Relaxed structures from a DFT study of these cases:
- an N vacancy with added 2 H near the interface of Si3N4 on Si(001)
- an N vacancy near the interface of Si3N4 on Si(001)

They can include metastable forms and reference structures, such as a clean host or a free molecule. Learned potentials proposed many of the starting structures, and made any amorphous part.

A periodic cell (H20N71Si163, charge -1), relaxed in r2SCAN:
254
Lattice="11.5491 0 0 0 11.5491 0 0.5542 0.4135 28.1478" pbc="T T T"
N 6.846 3.53 0.022
Si 6.556 8.95 0.047
N 11.386 5.022 0.079
N 6.551 10.638 0.124
H 0.091 5.987 0.253
N 4.026 3.925 0.463
N 4.152 0.231 0.575
Si 9.704 0.454 0.801
Si 9.913 4.554 0.977
Si 9.706 8.462 0.982
Si 2.465 3.458 1.141
Si 5.63 3.796 1.212
Si 2.543 11.522 1.238
Si 2.813 7.725 1.322
Si 5.641 11.416 1.413
Si 5.207 7.833 1.547
Si 9.962 2.368 2.217
Si 2.121 5.665 2.338
Si 9.764 6.385 2.377
Si 5.88 5.806 2.506
Si 9.623 10.204 2.487
Si 5.99 1.919 2.575
Si 2.162 9.637 2.571
Si 2.261 1.808 2.702
Si 5.713 9.679 2.929
Si 8.033 2.165 3.723
Si 0.184 6.057 3.698
Si 0.199 2.151 3.785
Si 7.869 6.048 3.772
Si 0.099 9.884 3.763
Si 3.962 5.773 3.885
Si 4.141 1.937 4.049
Si 7.82 9.849 3.956
Si 3.836 9.735 4.218
Si 0.19 4.11 5.107
Si 7.931 4.079 5.118
Si 0.174 7.927 5.138
Si 0.17 0.226 5.186
Si 7.894 0.274 5.223
Si 7.855 7.886 5.242
Si 4.05 3.931 5.3
Si 3.952 7.702 5.317
Si 4.002 0.128 5.482
Si 9.837 4.057 6.511
Si 9.818 7.86 6.546
Si 9.818 0.183 6.587
Si 2.069 4.035 6.566
Si 6.023 4.035 6.562
Si 2.026 7.849 6.615
Si 5.933 7.842 6.599
Si 2.016 0.208 6.683
Si 6.008 0.195 6.671
Si 9.826 2.148 7.908
Si 9.83 5.947 7.926
Si 9.824 9.776 7.933
Si 5.982 2.147 7.976
Si 2.049 2.155 7.987
Si 2.068 5.935 7.964
Si 5.98 5.936 7.96
Si 2.076 9.776 7.97
Si 5.973 9.771 7.959
Si 7.922 2.145 9.3
Si 4.019 2.157 9.299
Si 11.698 2.153 9.35
Si 7.911 5.947 9.301
Si 11.723 5.934 9.337
Si 4.024 5.961 9.294
Si 4.027 9.784 9.302
Si 7.898 9.761 9.301
Si 11.727 9.758 9.347
Si 4.033 0.188 10.603
Si 7.917 0.184 10.594
Si 11.736 0.183 10.635
Si 4.018 4.07 10.687
Si 7.899 4.054 10.696
Si 11.732 4.062 10.743
Si 7.903 7.849 10.683
Si 11.742 7.83 10.734
Si 4.032 7.86 10.699
Si 5.98 0.216 11.915
Si 2.123 0.214 11.974
Si 5.949 4.072 12.033
Si 5.978 7.829 12.049
Si 9.818 11.692 11.976
Si 2.128 4.089 12.099
Si 9.804 4.075 12.075
Si 2.126 7.834 12.117
Si 9.8 7.836 12.071
Si 6.051 9.845 13.249
Si 5.915 2.11 13.311
Si 9.845 2.076 13.284
Si 2.096 9.856 13.338
Si 2.18 2.116 13.37
Si 9.848 9.786 13.375
Si 5.911 5.932 13.503
Si 9.779 5.966 13.506
Si 2.144 5.94 13.603
Si 7.888 2.013 14.544
Si 4.116 9.944 14.513
Si 11.768 2.065 14.632
Si 7.914 9.756 14.699
Si 4.071 2.186 14.804
Si 11.753 9.832 14.772
Si 7.825 5.857 14.881
Si 11.698 5.968 14.904
Si 4.075 5.934 15.066
Si 11.68 3.898 16.049
Si 4.135 8.184 15.976
Si 4.138 11.736 16.015
Si 7.956 11.732 15.981
Si 11.742 0.249 16.106
Si 7.879 3.757 16.064
Si 7.792 7.861 16.142
Si 11.856 7.951 16.228
Si 4.058 3.899 16.488
H 9.628 9.788 17.178
Si 9.808 3.188 17.264
Si 1.918 4.676 17.298
Si 9.766 8.293 17.299
Si 2.215 11.646 17.331
Si 9.775 0.725 17.395
Si 2.354 8.602 17.408
Si 6.086 11.68 17.373
Si 5.92 8.514 17.465
Si 6.169 3.224 17.61
N 6.093 10.117 18.18
H 2.433 1.228 18.277
N 2.112 10.16 18.273
N 6.271 1.545 18.445
N 2.763 7.423 18.62
H 6.366 6.634 18.792
N 5.662 7.369 18.757
H 0.388 0.892 18.904
N 9.766 4.035 18.85
N 6.625 4.323 18.947
H 6.83 10.062 18.897
N 1.296 4.624 19.004
H 11.576 7.226 18.975
Si 4.187 6.842 19.439
N 3.994 5.115 19.47
N 11.076 9.916 19.523
Si 1.346 7.343 19.622
Si 9.805 8.679 19.605
Si 9.813 11.138 19.573
Si 8.205 4.065 19.671
Si 11.301 4.212 19.714
Si 1.216 10.159 19.798
N 8.633 9.963 20.073
Si 6.393 1.677 20.203
Si 5.342 4.28 20.181
Si 2.444 4.936 20.303
Si 11.884 1.139 20.366
N 7.79 2.624 20.635
N 11.888 2.813 20.591
N 1.631 8.763 20.596
N 5.072 2.682 20.693
N 10.312 0.6 20.845
N 1.753 6.371 20.919
H 3.972 10.268 20.883
N 1.5 11.503 20.921
N 9.298 7.729 20.997
H 9.695 1.357 21.132
N 8.375 5.05 21.091
H 6.079 8.628 21.08
N 10.952 5.047 21.246
N 4.177 7.181 21.218
N 5.976 0.541 21.5
H 6.5 5.763 21.595
Si 2.607 7.771 21.569
Si 8.31 9.159 21.597
N 5.767 5.067 21.671
Si 9.6 6.128 21.679
N 3.068 4.355 21.823
N 6.585 9.178 21.774
N 3.963 10.385 21.899
Si 11.212 3.489 22.017
Si 8.242 3.608 22.01
Si 4.867 1.774 22.15
Si 4.279 5.692 22.217
Si 5.683 10.556 22.298
Si 2.626 11.452 22.282
N 3.159 1.551 22.389
N 9.74 2.83 22.418
H 11.592 8.74 22.456
Si 2.49 3.084 22.836
H 10.99 11.507 22.817
N 11.312 7.98 23.066
N 0.795 3.011 23.181
N 2.425 8.091 23.16
N 8.946 9.522 23.225
N 9.294 6.4 23.422
N 7.938 3.812 23.734
N 5.428 2.024 23.811
Si 9.815 8.078 23.827
N 10.88 11.494 23.834
N 8.208 0.941 23.858
Si 9.066 2.427 23.923
N 4.212 5.93 23.922
Si 1.106 7.431 23.944
N 2.102 10.829 23.869
N 6.039 10.815 24.01
N 1.351 5.785 24.087
Si 9.213 11.068 24.173
H 4.436 7.921 24.259
Si 6.574 0.876 24.442
N 3.055 3.514 24.379
Si 2.667 9.24 24.375
H 0.582 5.271 24.506
Si 8.381 5.327 24.484
Si 2.813 5.192 24.742
N 4.302 8.807 24.737
Si 11.963 2.733 24.82
Si 0.779 11.524 24.797
N 7.033 6.302 24.892
Si 5.489 5.627 25.021
N 10.256 2.506 25.076
Si 4.45 2.784 25.062
Si 5.559 9.765 25.302
N 1.397 8.412 25.362
N 1.267 1.481 25.536
N 10.087 8.388 25.56
N 5.225 4.125 25.789
N 11.939 4.077 25.884
N 8.79 10.829 25.853
N 9.108 4.884 26.017
N 6.568 1.009 26.188
Si 10.302 3.721 26.249
N 11.873 10.701 26.171
N 3.909 1.721 26.31
N 6.975 8.834 26.292
Si 11.651 9.022 26.282
Si 8.811 9.218 26.357
N 2.803 5.329 26.484
Si 6.757 7.07 26.451
N 4.749 10.577 26.535
N 5.186 6.503 26.577
Si 2.289 1.71 26.936
Si 5.028 0.636 27.002
H 4.047 10.032 27.017
Si 7.995 11.934 27.028
Si 1.403 4.567 27.148
Si 4.43 5.049 27.069
H 10.268 3.26 27.635
Si 8.575 5.081 27.683
N 7.783 6.581 27.695
Si 11.991 11.065 27.844
N 9.033 1.323 27.894
N 2.042 3.176 27.933
H 2.989 8.324 28.038
N 11.599 9.232 28.049
N 2.03 11.879 27.997
H 7.738 2.975 28.112
H 8.377 7.311 28.077
N 8.837 8.999 28.069

A periodic cell (H20N71Si163, charge -1), relaxed in r2SCAN:
254
Lattice="11.5491 0 0 0 11.5491 0 0.5542 0.4135 28.1478" pbc="T T T"
N 6.845 3.529 0.023
Si 6.555 8.949 0.045
N 11.385 5.021 0.081
N 6.551 10.637 0.124
H 0.088 5.987 0.254
N 4.024 3.926 0.463
N 4.151 0.227 0.573
Si 9.704 0.452 0.801
Si 9.912 4.552 0.98
Si 9.706 8.46 0.98
Si 2.465 3.456 1.141
Si 5.628 3.795 1.212
Si 2.543 11.518 1.237
Si 2.813 7.724 1.321
Si 5.64 11.414 1.411
Si 5.207 7.831 1.546
Si 9.962 2.365 2.216
Si 2.12 5.665 2.337
Si 9.763 6.383 2.378
Si 5.879 5.805 2.506
Si 9.623 10.201 2.486
Si 5.988 1.916 2.574
Si 2.162 9.634 2.571
Si 2.261 1.803 2.701
Si 5.713 9.677 2.928
Si 8.032 2.161 3.722
Si 0.184 6.056 3.698
Si 0.199 2.146 3.783
Si 7.868 6.045 3.772
Si 0.099 9.881 3.761
Si 3.96 5.771 3.884
Si 4.141 1.929 4.049
Si 7.82 9.845 3.955
Si 3.837 9.732 4.217
Si 0.19 4.106 5.103
Si 7.931 4.075 5.116
Si 0.173 7.925 5.138
Si 0.171 0.222 5.185
Si 7.894 0.27 5.222
Si 7.854 7.883 5.242
Si 4.046 3.925 5.295
Si 3.95 7.699 5.317
Si 4.005 0.122 5.486
Si 9.84 4.054 6.506
Si 9.817 7.858 6.548
Si 9.818 0.179 6.587
Si 2.068 4.029 6.563
Si 6.018 4.029 6.553
Si 2.026 7.847 6.615
Si 5.932 7.838 6.599
Si 2.016 0.203 6.684
Si 6.012 0.188 6.676
Si 9.828 2.146 7.904
Si 9.833 5.942 7.921
Si 9.819 9.774 7.938
Si 5.98 2.146 7.971
Si 2.048 2.151 7.985
Si 2.067 5.93 7.961
Si 5.973 5.927 7.951
Si 2.075 9.771 7.973
Si 5.978 9.762 7.967
Si 7.923 2.144 9.291
Si 11.697 2.149 9.349
Si 4.018 2.151 9.297
Si 7.906 5.935 9.28
Si 11.725 5.935 9.337
Si 4.022 5.958 9.291
Si 4.029 9.782 9.303
Si 7.9 9.752 9.319
Si 11.724 9.755 9.349
Si 4.03 0.186 10.606
Si 7.91 0.192 10.593
Si 11.731 0.179 10.635
Si 4.017 4.065 10.683
Si 7.906 4.053 10.684
Si 11.732 4.061 10.739
Si 7.9 7.815 10.68
Si 11.744 7.828 10.739
Si 4.031 7.856 10.696
Si 5.975 0.213 11.92
Si 2.119 0.201 11.973
Si 5.955 4.065 12.019
Si 5.976 7.828 12.042
Si 9.808 11.676 11.968
Si 2.127 4.087 12.098
Si 9.807 4.067 12.077
Si 9.795 7.8 12.068
Si 2.131 7.865 12.12
Si 6.044 9.839 13.246
Si 5.904 2.117 13.314
Si 9.831 2.065 13.277
Si 9.817 9.755 13.338
Si 2.162 2.11 13.362
Si 2.101 9.872 13.375
Si 5.938 5.923 13.484
Si 9.8 5.94 13.542
Si 2.158 5.956 13.581
Si 7.877 2.01 14.543
Si 4.131 9.997 14.537
Si 11.749 2.055 14.623
Si 7.906 9.752 14.686
Si 11.714 9.829 14.736
Si 4.042 2.215 14.801
Si 7.829 5.867 14.898
Si 11.739 5.987 14.925
Si 4.117 5.987 15.012
Si 4.168 8.195 15.951
Si 7.917 11.727 15.973
Si 4.114 0.252 16.059
Si 7.877 3.756 16.06
Si 11.7 3.89 16.055
Si 11.6 11.766 16.058
Si 7.794 7.876 16.152
Si 11.86 7.998 16.215
Si 4.076 3.977 16.453
Si 2.088 11.066 16.869
H 9.626 9.787 17.181
Si 9.802 3.195 17.281
Si 9.772 8.293 17.298
Si 2.361 8.661 17.341
Si 9.711 0.734 17.405
Si 6.061 11.701 17.381
Si 5.921 8.522 17.458
Si 6.174 3.249 17.628
Si 1.928 3.705 17.555
H 2.065 2.28 17.984
N 6.078 10.131 18.174
N 6.267 1.569 18.448
N 2.109 10.147 18.358
N 2.764 7.412 18.547
N 5.655 7.379 18.749
H 6.389 6.682 18.84
H 0.494 0.901 18.897
N 9.767 4.045 18.861
H 11.578 7.231 18.94
H 6.817 10.079 18.89
N 6.636 4.34 18.957
N 1.304 4.586 18.985
Si 4.17 6.841 19.403
N 4.001 5.103 19.455
N 11.065 9.927 19.538
Si 1.362 7.362 19.557
Si 9.804 8.683 19.606
Si 9.802 11.138 19.572
Si 8.21 4.075 19.685
Si 11.301 4.216 19.733
Si 1.208 10.171 19.828
N 8.621 9.965 20.07
Si 6.393 1.689 20.21
Si 5.348 4.293 20.189
Si 2.45 4.936 20.283
Si 11.896 1.143 20.36
N 7.792 2.633 20.642
N 11.88 2.814 20.602
N 1.619 8.751 20.586
N 5.076 2.695 20.702
N 10.306 0.627 20.811
N 1.739 6.366 20.856
H 3.953 10.262 20.893
N 9.293 7.733 20.998
N 1.475 11.504 20.97
H 9.694 1.392 21.082
N 8.377 5.057 21.104
H 6.073 8.642 21.068
N 4.157 7.176 21.197
N 10.954 5.051 21.254
N 5.976 0.548 21.499
Si 2.581 7.752 21.549
H 6.492 5.786 21.602
Si 8.303 9.162 21.596
N 5.766 5.083 21.676
Si 9.602 6.136 21.687
N 3.06 4.369 21.818
N 6.577 9.18 21.773
N 3.959 10.397 21.907
Si 11.211 3.49 22.027
Si 8.242 3.613 22.021
Si 4.867 1.779 22.154
Si 4.27 5.703 22.212
Si 5.678 10.561 22.296
Si 2.624 11.46 22.297
N 3.161 1.56 22.39
N 9.739 2.836 22.427
H 11.587 8.728 22.441
Si 2.49 3.094 22.834
H 10.999 11.506 22.818
N 11.306 7.976 23.061
N 2.417 8.083 23.145
N 0.796 3.015 23.187
N 8.942 9.524 23.224
N 9.292 6.403 23.428
N 7.934 3.812 23.743
N 5.429 2.026 23.814
Si 9.812 8.081 23.827
N 10.882 11.494 23.833
N 8.208 0.942 23.859
Si 9.064 2.427 23.93
N 4.209 5.936 23.92
Si 1.1 7.429 23.939
N 2.107 10.83 23.881
N 6.037 10.818 24.008
N 1.347 5.784 24.086
Si 9.213 11.069 24.172
H 4.439 7.919 24.25
Si 6.573 0.876 24.443
N 3.057 3.519 24.377
Si 2.666 9.233 24.362
H 0.58 5.27 24.509
Si 8.379 5.329 24.49
Si 2.812 5.196 24.742
N 4.301 8.805 24.727
Si 11.963 2.732 24.823
Si 0.78 11.522 24.801
N 7.031 6.304 24.894
Si 5.486 5.631 25.02
N 10.256 2.505 25.081
Si 4.449 2.787 25.062
Si 5.555 9.765 25.297
N 1.395 8.411 25.354
N 1.266 1.48 25.538
N 10.087 8.389 25.558
N 5.223 4.128 25.789
N 11.938 4.077 25.886
N 8.79 10.829 25.852
N 9.109 4.886 26.02
N 6.567 1.009 26.189
N 11.869 10.7 26.173
N 3.909 1.723 26.31
Si 10.301 3.722 26.252
N 6.974 8.834 26.291
Si 11.652 9.021 26.279
Si 8.811 9.219 26.355
N 2.801 5.331 26.485
Si 6.755 7.071 26.452
N 4.747 10.576 26.532
N 5.183 6.506 26.577
Si 2.289 1.71 26.937
Si 5.027 0.634 27
H 4.04 10.033 27.009
Si 7.994 11.934 27.028
Si 1.403 4.567 27.149
Si 4.428 5.052 27.069
H 10.268 3.261 27.638
Si 8.573 5.081 27.686
N 7.78 6.58 27.696
Si 11.991 11.062 27.845
N 9.033 1.322 27.894
N 2.042 3.175 27.934
H 2.99 8.325 28.037
N 11.6 9.228 28.048
N 2.03 11.877 27.997
H 7.737 2.974 28.112
H 8.376 7.31 28.077
N 8.837 8.998 28.067

A periodic cell (H20N71Si163, charge +3), relaxed in r2SCAN:
254
Lattice="11.5491 0 0 0 11.5491 0 0.5542 0.4135 28.1478" pbc="T T T"
N 6.857 3.519 0.025
Si 6.568 8.943 0.046
N 11.407 4.998 0.083
N 6.574 10.636 0.135
H 0.088 5.975 0.231
N 4.036 3.915 0.469
N 4.162 0.209 0.58
Si 9.72 0.433 0.804
Si 9.93 4.528 0.968
Si 9.714 8.448 0.973
Si 2.475 3.445 1.137
Si 5.64 3.788 1.214
Si 2.552 11.518 1.239
Si 2.805 7.725 1.327
Si 5.652 11.409 1.416
Si 5.205 7.828 1.543
Si 9.96 2.352 2.235
Si 2.118 5.663 2.347
Si 9.76 6.369 2.379
Si 5.879 5.801 2.509
Si 9.619 10.179 2.502
Si 5.992 1.915 2.588
Si 2.15 9.629 2.588
Si 2.261 1.806 2.717
Si 5.709 9.663 2.939
Si 8.029 2.166 3.738
Si 0.176 6.05 3.697
Si 0.198 2.151 3.796
Si 7.865 6.048 3.772
Si 0.083 9.89 3.772
Si 3.958 5.77 3.887
Si 7.806 9.86 3.966
Si 4.141 1.939 4.058
Si 3.825 9.749 4.223
Si 0.169 4.116 5.125
Si 7.918 4.085 5.13
Si 0.153 7.926 5.146
Si 0.153 0.231 5.203
Si 7.885 0.28 5.24
Si 7.845 7.885 5.247
Si 4.037 3.932 5.315
Si 3.95 7.696 5.319
Si 3.996 0.127 5.503
Si 9.816 4.075 6.528
Si 9.797 0.199 6.607
Si 2.053 4.049 6.57
Si 6.012 4.048 6.571
Si 2.008 7.873 6.606
Si 5.921 7.855 6.603
Si 9.795 7.876 6.557
Si 1.998 0.223 6.689
Si 6.001 0.204 6.69
Si 9.799 2.165 7.927
Si 9.797 5.967 7.948
Si 9.801 9.792 7.95
Si 2.027 2.168 7.99
Si 5.963 2.16 7.988
Si 5.955 5.947 7.97
Si 2.049 5.953 7.959
Si 2.062 9.79 7.971
Si 5.963 9.773 7.975
Si 3.993 2.18 9.295
Si 7.894 2.175 9.322
Si 3.994 5.991 9.289
Si 7.873 5.984 9.325
Si 11.698 5.971 9.338
Si 4.007 9.799 9.3
Si 7.877 9.77 9.33
Si 11.704 9.775 9.347
Si 11.672 2.178 9.351
Si 4.004 0.207 10.588
Si 7.879 0.203 10.602
Si 11.713 0.202 10.622
Si 3.982 4.095 10.672
Si 7.863 4.087 10.717
Si 11.707 4.089 10.735
Si 4.004 7.882 10.696
Si 7.871 7.869 10.739
Si 11.726 7.858 10.743
Si 5.931 0.247 11.916
Si 2.093 0.234 11.956
Si 5.892 4.114 12.037
Si 9.788 11.704 11.961
Si 2.098 4.115 12.089
Si 9.784 4.111 12.085
Si 9.795 7.842 12.109
Si 2.11 7.882 12.122
Si 5.909 7.888 12.088
Si 2.134 2.135 13.341
Si 5.859 2.144 13.301
Si 9.794 2.091 13.253
Si 2.068 9.9 13.346
Si 5.949 9.912 13.294
Si 9.804 9.812 13.372
Si 5.896 5.966 13.514
Si 2.142 5.975 13.576
Si 9.8 5.967 13.573
Si 7.83 2.045 14.512
Si 11.714 2.052 14.583
Si 4.017 10.109 14.622
Si 7.847 9.778 14.676
Si 4.003 2.206 14.797
Si 11.714 9.854 14.757
Si 7.806 5.888 14.896
Si 4.054 6.012 15.048
Si 11.76 5.986 14.953
Si 7.8 11.753 15.919
Si 7.883 3.778 16.043
Si 4.113 8.268 15.969
Si 11.595 0.257 16.08
Si 11.756 3.847 16.056
Si 7.764 7.898 16.132
Si 3.881 0.343 16.222
Si 11.84 8.016 16.238
Si 4.075 3.941 16.448
Si 9.814 3.153 17.222
H 9.592 9.792 17.174
Si 9.624 0.688 17.313
Si 9.737 8.298 17.296
Si 2.352 8.712 17.407
Si 5.955 11.739 17.38
Si 2.001 3.192 17.451
Si 5.9 8.574 17.457
Si 6.186 3.255 17.615
Si 1.777 0.385 17.675
N 6.053 10.175 18.169
H 1.432 5.333 18.324
N 2.083 10.248 18.288
N 6.259 1.588 18.434
N 2.744 7.428 18.561
N 5.658 7.427 18.744
N 9.784 3.988 18.83
H 6.399 6.735 18.832
N 6.653 4.355 18.938
N 1.348 4.507 18.93
H 11.598 7.17 18.921
H 6.778 10.139 18.899
N 4.036 5.135 19.436
Si 4.195 6.875 19.409
Si 9.812 11.104 19.442
N 11.082 9.879 19.482
Si 1.349 7.404 19.59
Si 9.795 8.662 19.606
Si 8.213 4.059 19.662
Si 11.259 4.229 19.68
Si 1.213 10.152 19.807
Si 0.521 1.01 20.05
N 8.656 9.972 20.078
Si 6.403 1.682 20.197
Si 5.385 4.304 20.184
Si 2.55 4.986 20.314
N 10.428 0.726 20.49
N 0.489 2.756 20.495
H 1.49 2.954 20.542
N 7.818 2.614 20.601
N 1.627 8.757 20.599
N 5.104 2.709 20.702
H 9.835 1.501 20.772
N 1.738 6.361 20.839
H 3.997 10.299 20.878
N 9.309 7.712 20.989
H 6.127 8.679 21.008
N 1.524 11.467 20.953
N 8.433 5.024 21.077
N 10.997 4.977 21.216
N 4.161 7.177 21.194
N 5.991 0.541 21.48
H 6.536 5.806 21.59
Si 2.599 7.761 21.567
Si 8.331 9.162 21.606
N 5.805 5.108 21.657
Si 9.617 6.126 21.689
N 3.091 4.35 21.81
N 6.608 9.176 21.758
N 3.989 10.376 21.898
Si 11.253 3.442 22.025
Si 8.296 3.571 21.984
Si 4.903 1.772 22.153
Si 4.326 5.724 22.229
N 9.796 2.752 22.347
Si 5.705 10.549 22.297
Si 2.657 11.435 22.306
N 3.187 1.551 22.364
H 11.609 8.756 22.511
H 11.056 11.473 22.807
Si 2.551 3.074 22.863
N 11.326 7.944 23.05
N 0.849 2.99 23.153
N 2.434 8.065 23.155
N 8.973 9.5 23.223
N 9.326 6.371 23.417
N 8.014 3.776 23.692
N 8.237 0.912 23.839
N 5.457 2.014 23.81
Si 9.836 8.056 23.836
N 10.91 11.475 23.817
Si 9.116 2.377 23.887
N 4.239 5.923 23.923
N 2.134 10.81 23.878
Si 1.116 7.409 23.951
N 6.062 10.802 24.003
N 1.373 5.761 24.074
Si 9.241 11.045 24.172
H 4.464 7.902 24.258
Si 6.603 0.858 24.442
N 3.094 3.511 24.389
Si 2.689 9.216 24.379
H 0.616 5.253 24.525
Si 8.408 5.293 24.479
N 4.324 8.792 24.726
Si 12.006 2.718 24.81
Si 2.838 5.192 24.751
Si 0.805 11.505 24.799
N 7.065 6.277 24.881
N 10.302 2.495 25.035
Si 5.519 5.614 25.028
Si 4.488 2.77 25.076
Si 5.581 9.749 25.298
N 1.411 8.395 25.358
N 1.303 1.465 25.522
N 10.105 8.372 25.56
N 5.254 4.114 25.795
N 8.817 10.816 25.849
N 11.967 4.062 25.87
N 9.123 4.846 26.008
N 6.593 0.992 26.186
Si 10.327 3.695 26.233
N 11.889 10.688 26.172
N 3.936 1.705 26.313
N 6.996 8.822 26.285
Si 11.667 9.008 26.284
Si 6.788 7.057 26.445
Si 8.827 9.206 26.355
N 2.825 5.325 26.486
N 4.774 10.557 26.537
N 5.215 6.492 26.573
Si 2.314 1.696 26.933
Si 5.052 0.614 27.002
H 4.067 10.012 27.013
Si 8.019 11.922 27.025
Si 1.425 4.553 27.145
Si 4.452 5.042 27.073
H 10.295 3.232 27.621
Si 8.59 5.059 27.675
N 7.814 6.566 27.687
Si 12.01 11.045 27.847
N 9.062 1.31 27.892
N 2.063 3.162 27.927
H 2.978 8.321 28.045
N 2.041 11.872 28.001
H 7.734 2.962 28.104
H 8.406 7.294 28.076
N 8.849 8.993 28.068
N 11.614 9.216 28.052
